Relaxed structures: Cmce Ga(001) on F-43m GaAs(110)

5 cells of Ga(001) on 4 of GaAs(110), with [3-10] along [1-10]; the film is strained by +4.5% and +2.3% in the plane and −2.3% along its normal. The learned potential PET-MAD placed the film on the substrate, for up to three pairs of terminations. DFT then relaxed up to 6 Å on each side of the interface, with the rest of the substrate held and the rest of the film rigid, and the same atoms of each slab alone.

The interface (As48Ga108), relaxed in r2SCAN+rVV10:
156
Lattice="-7.9899 0 0 -3.9949 -11.2994 0 0 0 50.4" pbc="T T F"
As -7.998 -10.071 7.547
As -4.003 -10.071 7.547
As -7.998 -4.421 7.547
As -4.003 -4.421 7.547
Ga -9.995 -8.879 8.216
Ga -6 -8.879 8.216
Ga -6 -3.229 8.216
Ga -2.005 -3.229 8.216
Ga -7.991 -11.285 9.7
Ga -3.996 -11.285 9.7
Ga -7.991 -5.635 9.7
Ga -3.996 -5.635 9.7
As -9.99 -7.053 9.8
As -5.995 -7.053 9.8
As -5.995 -1.403 9.8
As -2 -1.403 9.8
As -7.991 -9.912 11.766
As -3.996 -9.912 11.766
Ga -9.988 -8.489 11.797
Ga -5.992 -8.489 11.797
As -7.991 -4.263 11.766
As -3.996 -4.263 11.766
Ga -5.992 -2.839 11.797
Ga -1.998 -2.839 11.797
As -9.987 -7.062 13.779
As -5.992 -7.062 13.779
Ga -7.99 -5.65 13.779
Ga -3.995 -5.65 13.779
As -5.992 -1.412 13.779
As -1.998 -1.412 13.779
Ga -3.995 0 13.779
Ga 0 0 13.779
As -7.99 -9.887 15.777
As -3.995 -9.887 15.777
Ga -9.987 -8.475 15.777
Ga -5.992 -8.475 15.777
As -7.99 -4.237 15.777
As -3.995 -4.237 15.777
Ga -5.992 -2.825 15.777
Ga -1.998 -2.825 15.777
As -9.987 -7.062 17.774
As -5.992 -7.062 17.774
Ga -7.99 -5.65 17.774
Ga -3.995 -5.65 17.774
As -5.992 -1.412 17.774
As -1.998 -1.412 17.774
Ga -3.995 0 17.774
Ga 0 0 17.774
As -7.99 -9.887 19.772
As -3.995 -9.887 19.772
Ga -9.987 -8.475 19.772
Ga -5.992 -8.475 19.772
As -7.99 -4.237 19.772
As -3.995 -4.237 19.772
Ga -5.992 -2.825 19.772
Ga -1.998 -2.825 19.772
As -9.987 -7.062 21.769
As -5.992 -7.062 21.769
Ga -7.99 -5.65 21.769
Ga -3.995 -5.65 21.769
As -5.992 -1.412 21.769
As -1.998 -1.412 21.769
Ga -3.995 0 21.769
Ga 0 0 21.769
As -7.99 -9.887 23.766
As -3.995 -9.887 23.766
Ga -9.987 -8.475 23.766
Ga -5.992 -8.475 23.766
As -7.99 -4.237 23.766
As -3.995 -4.237 23.766
Ga -5.992 -2.825 23.766
Ga -1.998 -2.825 23.766
Ga -3.999 -5.696 25.722
As -6.022 -1.349 25.688
Ga -8.007 -11.265 25.787
Ga -4.018 -11.248 25.802
As -9.991 -7.08 25.79
As -6 -7.082 25.759
Ga -7.997 -5.663 25.779
As -2.008 -1.39 25.76
As -4.049 -4.23 27.647
Ga -6.024 -2.826 27.579
Ga -2.001 -2.91 27.673
As -8.025 -9.804 27.789
Ga -5.985 -8.453 27.787
As -7.978 -4.283 27.798
As -3.995 -9.89 27.867
Ga -10.048 -8.401 27.871
As -5.957 -1.499 29.584
As -1.998 -1.442 29.598
Ga -3.99 -0.037 29.677
As -6.063 -7.109 29.815
As -10.175 -6.813 29.841
Ga -4.261 -5.418 29.77
Ga -7.954 -0.084 29.864
Ga -8.012 -5.561 29.955
Ga -5.33 -3.317 31.122
Ga -5.812 -8.627 31.784
Ga -1.46 -2.244 31.849
Ga -8.006 -10.251 31.999
Ga -7.764 -4.097 32.021
Ga -4.186 -10.523 32.159
Ga -10.076 -7.164 32.278
Ga -4.058 -1.582 32.526
Ga -4.118 -5.125 32.669
Ga -7.859 -7.799 33.18
Ga -10.084 -9.742 33.493
Ga -1.758 -4.874 33.667
Ga -6.134 -2.74 33.705
Ga -5.526 -6.952 33.785
Ga -2.003 -0.517 33.75
Ga -7.346 -0.621 34.426
Ga -7.253 -5.177 34.486
Ga -3.295 -2.97 34.604
Ga -7.385 -9.928 34.681
Ga -3.145 -7.718 34.694
Ga -9.382 -10.902 35.987
Ga -5.363 -8.642 35.951
Ga -9.314 -6.346 35.97
Ga -5.307 -4.086 35.989
Ga -1.314 -1.835 35.985
Ga -4.104 -10.704 36.731
Ga -8.098 -8.444 36.731
Ga -4.104 -6.184 36.731
Ga -8.098 -3.924 36.731
Ga -4.104 -1.664 36.731
Ga -10.098 -9.575 38.194
Ga -6.103 -7.315 38.194
Ga -2.108 -5.055 38.194
Ga -6.103 -2.795 38.194
Ga -2.108 -0.535 38.194
Ga -7.283 -9.723 38.862
Ga -3.288 -7.463 38.862
Ga -7.283 -5.203 38.862
Ga -3.288 -2.943 38.862
Ga -7.283 -0.683 38.862
Ga -9.442 -10.762 40.48
Ga -5.447 -8.502 40.48
Ga -9.442 -6.242 40.48
Ga -5.447 -3.982 40.48
Ga -1.452 -1.722 40.48
Ga -4.253 -10.668 40.963
Ga -8.248 -8.408 40.963
Ga -4.253 -6.148 40.963
Ga -8.248 -3.889 40.963
Ga -4.253 -1.629 40.963
Ga -9.534 -9.559 42.948
Ga -6.706 -9.525 42.899
Ga -5.539 -7.299 42.948
Ga -2.711 -7.265 42.899
Ga -9.534 -5.039 42.948
Ga -6.706 -5.005 42.899
Ga -5.539 -2.779 42.948
Ga -2.711 -2.745 42.899
Ga -6.706 -0.485 42.899
Ga -1.544 -0.519 42.948

The strained slab of Cmce Ga(001) alone (Ga60), relaxed in r2SCAN+rVV10:
60
Lattice="-7.9899 0 0 -3.9949 -11.2994 0 0 0 24" pbc="T T F"
Ga -9.793 -11.262 6.525
Ga -4.348 -11.179 6.474
Ga -5.799 -9.003 6.526
Ga -8.344 -8.921 6.473
Ga -9.792 -6.743 6.526
Ga -4.347 -6.66 6.473
Ga -5.797 -4.483 6.526
Ga -8.342 -4.4 6.473
Ga -1.803 -2.223 6.526
Ga -4.348 -2.14 6.474
Ga -10.066 -9.283 8.453
Ga -6.069 -7.023 8.453
Ga -2.075 -4.763 8.453
Ga -6.071 -2.504 8.453
Ga -2.076 -0.244 8.453
Ga -7.38 -9.432 8.982
Ga -3.384 -7.172 8.982
Ga -7.379 -4.913 8.983
Ga -3.385 -2.652 8.983
Ga -7.38 -0.393 8.982
Ga -9.329 -10.804 10.567
Ga -5.335 -8.544 10.566
Ga -9.329 -6.284 10.567
Ga -5.334 -4.024 10.567
Ga -1.339 -1.764 10.566
Ga -4.109 -10.617 11.278
Ga -8.104 -8.357 11.278
Ga -4.109 -6.097 11.278
Ga -8.104 -3.837 11.278
Ga -4.109 -1.577 11.278
Ga -10.103 -9.488 12.741
Ga -6.108 -7.228 12.741
Ga -2.113 -4.968 12.741
Ga -6.108 -2.708 12.741
Ga -2.113 -0.448 12.741
Ga -7.288 -9.636 13.409
Ga -3.293 -7.376 13.409
Ga -7.288 -5.116 13.409
Ga -3.293 -2.856 13.409
Ga -7.288 -0.596 13.409
Ga -9.447 -10.675 15.027
Ga -5.453 -8.415 15.027
Ga -9.447 -6.155 15.027
Ga -5.453 -3.895 15.027
Ga -1.458 -1.635 15.027
Ga -4.258 -10.581 15.511
Ga -8.254 -8.321 15.511
Ga -4.258 -6.061 15.511
Ga -8.254 -3.801 15.511
Ga -4.259 -1.542 15.511
Ga -6.711 -9.438 17.446
Ga -2.716 -7.178 17.446
Ga -6.711 -4.918 17.446
Ga -2.716 -2.658 17.446
Ga -6.711 -0.398 17.446
Ga -9.54 -9.472 17.496
Ga -5.545 -7.212 17.496
Ga -9.54 -4.952 17.496
Ga -5.545 -2.692 17.496
Ga -1.55 -0.432 17.496
